Relaxed structures from a DFT study of the reaction Ru(Me-amd)2(CO)2* → Ru(CH3NC(CH3)NCH2)(Me-amd)(CO)2* + H* on Ru(0001) precovered with 10.1 H per nm²

They can include metastable forms and reference structures, such as a clean host or a free molecule. Learned potentials proposed many of the starting structures, and made any amorphous part.

A slab (H16Ru100), relaxed in rev-vdW-DF2 with the first 50 atoms held:
116
Lattice="13.5531 0 0 -6.7765 11.7373 0 0 0 27.5" pbc="T T F"
Ru 0 1.565 6
Ru 2.711 1.565 6
Ru 5.421 1.565 6
Ru 8.132 1.565 6
Ru 10.842 1.565 6
Ru -1.355 3.912 6
Ru 1.355 3.912 6
Ru 4.066 3.912 6
Ru 6.777 3.912 6
Ru 9.487 3.912 6
Ru -2.711 6.26 6
Ru 0 6.26 6
Ru 2.711 6.26 6
Ru 5.421 6.26 6
Ru 8.132 6.26 6
Ru -4.066 8.607 6
Ru -1.355 8.607 6
Ru 1.355 8.607 6
Ru 4.066 8.607 6
Ru 6.776 8.607 6
Ru -5.421 10.955 6
Ru -2.711 10.955 6
Ru 0 10.955 6
Ru 2.711 10.955 6
Ru 5.421 10.955 6
Ru 1.355 0.782 8.138
Ru 4.066 0.782 8.138
Ru 6.777 0.782 8.138
Ru 9.487 0.782 8.138
Ru 12.198 0.782 8.138
Ru 0 3.13 8.138
Ru 2.711 3.13 8.138
Ru 5.421 3.13 8.138
Ru 8.132 3.13 8.138
Ru 10.843 3.13 8.138
Ru -1.355 5.477 8.138
Ru 1.355 5.477 8.138
Ru 4.066 5.477 8.138
Ru 6.777 5.477 8.138
Ru 9.487 5.477 8.138
Ru -2.711 7.825 8.138
Ru 0 7.825 8.138
Ru 2.711 7.825 8.138
Ru 5.421 7.825 8.138
Ru 8.132 7.825 8.138
Ru -4.066 10.172 8.138
Ru -1.355 10.172 8.138
Ru 1.355 10.172 8.138
Ru 4.066 10.172 8.138
Ru 6.777 10.172 8.138
Ru 0.006 1.561 10.257
Ru 2.711 1.565 10.27
Ru 5.419 1.568 10.266
Ru 8.131 1.564 10.268
Ru 10.845 1.563 10.268
Ru -1.351 3.911 10.269
Ru 1.361 3.909 10.258
Ru 4.061 3.91 10.251
Ru 6.776 3.912 10.265
Ru 9.49 3.911 10.271
Ru -2.708 6.258 10.271
Ru 0.002 6.257 10.267
Ru 2.716 6.259 10.261
Ru 5.42 6.26 10.264
Ru 8.13 6.26 10.269
Ru -4.066 8.608 10.259
Ru -1.353 8.61 10.265
Ru 1.356 8.606 10.262
Ru 4.066 8.608 10.259
Ru 6.776 8.611 10.264
Ru -5.416 10.956 10.261
Ru -2.716 10.957 10.261
Ru -0.003 10.953 10.265
Ru 2.712 10.955 10.265
Ru 5.426 10.95 10.261
Ru 1.366 0.772 12.327
Ru 4.061 0.773 12.325
Ru 2.721 3.126 12.326
Ru 5.39 3.139 12.341
Ru 4.071 5.437 12.343
Ru -4.066 10.178 12.323
Ru -1.392 10.195 12.346
Ru 6.813 10.192 12.346
Ru 6.74 0.777 12.367
Ru 9.488 0.787 12.392
Ru 12.231 0.778 12.363
Ru 0.037 3.109 12.362
Ru 8.111 3.138 12.394
Ru 10.847 3.128 12.393
Ru -1.355 5.473 12.393
Ru 1.377 5.451 12.364
Ru 6.763 5.465 12.363
Ru 9.487 5.482 12.392
Ru -0.021 7.835 12.393
Ru 2.708 7.803 12.388
Ru 5.441 7.812 12.392
Ru -2.722 7.853 12.363
Ru 8.148 7.854 12.362
Ru 1.337 10.185 12.392
Ru 4.086 10.184 12.39
H -1.3 2.32 13.422
H 6.718 2.344 13.418
H 9.48 2.344 13.429
H -2.708 4.695 13.438
H 0.051 4.665 13.421
H 8.108 4.686 13.435
H 1.367 7.031 13.415
H 4.066 7.019 13.41
H -4.067 7.099 13.433
H -1.356 7.068 13.427
H 6.758 7.058 13.425
H -0.022 9.404 13.422
H 2.713 9.386 13.403
H 5.441 9.396 13.412
H 1.333 11.73 13.425
H 4.089 11.728 13.424
